Relaxed surfaces of Ru2AlGe (Fm-3m)

Miller indices refer to the conventional cell with roughly a = 6.0 Å. A slab's termination, or an adsorbate's site, needn't be the most stable one. Unless it was free, the lattice is the bulk crystal's, which may come from another functional.

A (110) slab with OH added as an adsorbate (Al8Ge8HORu16), relaxed in RPBE with the first 16 atoms held:
34
Lattice="4.2793 6.0518 0 -4.2793 6.0518 0 0 0 20.8389" pbc="T T F"
Al 0 0 5.944
Ge 0 3.026 5.936
Al 0 6.052 5.944
Ge 0 9.078 5.936
Ru -2.14 4.527 6.017
Ru 2.14 4.527 6.017
Ru -2.14 7.577 6.017
Ru 2.14 7.577 6.017
Al -2.14 3.026 8.072
Al 2.14 3.026 8.072
Ge -2.14 6.052 8.06
Ge 2.14 6.052 8.06
Ru 0 1.52 8.159
Ru 0 4.532 8.159
Ru 0 7.572 8.159
Ru 0 10.584 8.159
Ru 2.13 4.516 10.24
Ru -2.134 4.564 10.169
Ru 2.145 7.54 10.169
Ru -2.149 7.587 10.24
Al -0.005 0.014 10.253
Ge -0.014 3.026 10.265
Al -0.005 6.037 10.253
Ge 0.014 9.078 10.263
Ru -0.096 1.544 12.332
Ru -0.095 4.508 12.333
Ru 0.044 7.492 12.299
Al 2.06 9.078 12.347
Ru 0.044 10.664 12.3
Ge 2.154 6.028 12.399
Ge -2.125 6.075 12.4
Al -1.923 9.078 12.464
O 1.066 3.022 13.77
H 1.14 3.019 14.736

A (110) slab with OH added as an adsorbate (Al8Ge8HORu16), relaxed in RPBE with the first 16 atoms held:
34
Lattice="4.2793 6.0518 0 -4.2793 6.0518 0 0 0 20.8389" pbc="T T F"
Al 0 0 5.944
Ge 0 3.026 5.936
Al 0 6.052 5.944
Ge 0 9.078 5.936
Ru -2.14 4.527 6.017
Ru 2.14 4.527 6.017
Ru -2.14 7.577 6.017
Ru 2.14 7.577 6.017
Al -2.14 3.026 8.072
Al 2.14 3.026 8.072
Ge -2.14 6.052 8.06
Ge 2.14 6.052 8.06
Ru 0 1.52 8.159
Ru 0 4.532 8.159
Ru 0 7.572 8.159
Ru 0 10.584 8.159
Ru -2.154 4.529 10.235
Ru 2.153 4.554 10.177
Al -0.001 6.043 10.241
Ru -2.146 7.554 10.16
Ru 2.138 7.586 10.215
Ge -0.001 3.025 10.267
Al 4.268 6.038 10.264
Ge -0.006 9.086 10.272
Ru 0.016 1.468 12.306
Ru 0.052 4.558 12.293
Ru -0.037 7.535 12.262
Al 2.116 3.003 12.368
Ge -2.128 6.05 12.359
Ge 2.158 6.05 12.397
Ru -0.058 10.544 12.362
Al -2.03 3.028 12.561
O 1.334 9.696 14.045
H 0.86 9.061 14.607

A (110) slab with OH added as an adsorbate (Al8Ge8HORu16), relaxed in RPBE with the first 16 atoms held:
34
Lattice="4.2793 6.0518 0 -4.2793 6.0518 0 0 0 20.8389" pbc="T T F"
Al 0 0 5.944
Ge 0 3.026 5.936
Al 0 6.052 5.944
Ge 0 9.078 5.936
Ru -2.14 4.527 6.017
Ru 2.14 4.527 6.017
Ru -2.14 7.577 6.017
Ru 2.14 7.577 6.017
Al -2.14 3.026 8.072
Al 2.14 3.026 8.072
Ge -2.14 6.052 8.06
Ge 2.14 6.052 8.06
Ru 0 1.52 8.159
Ru 0 4.532 8.159
Ru 0 7.572 8.159
Ru 0 10.584 8.159
Ru -2.14 4.533 10.225
Ru 2.14 4.553 10.172
Ru -2.14 7.55 10.163
Ru 2.14 7.565 10.202
Ge -0.01 3.027 10.262
Al 0.003 6.045 10.255
Ge 0.01 9.079 10.262
Al -0.003 12.097 10.255
Ru 0.019 1.503 12.288
Ru 0.043 4.532 12.302
Ru -0.019 7.555 12.288
Ru -0.043 10.584 12.302
Ge -2.14 6.05 12.357
Ge 2.14 6.064 12.385
Al -2.14 9.067 12.362
Al 2.14 9.073 12.675
O -2.14 3.448 14.408
H 2.14 8.81 15.09
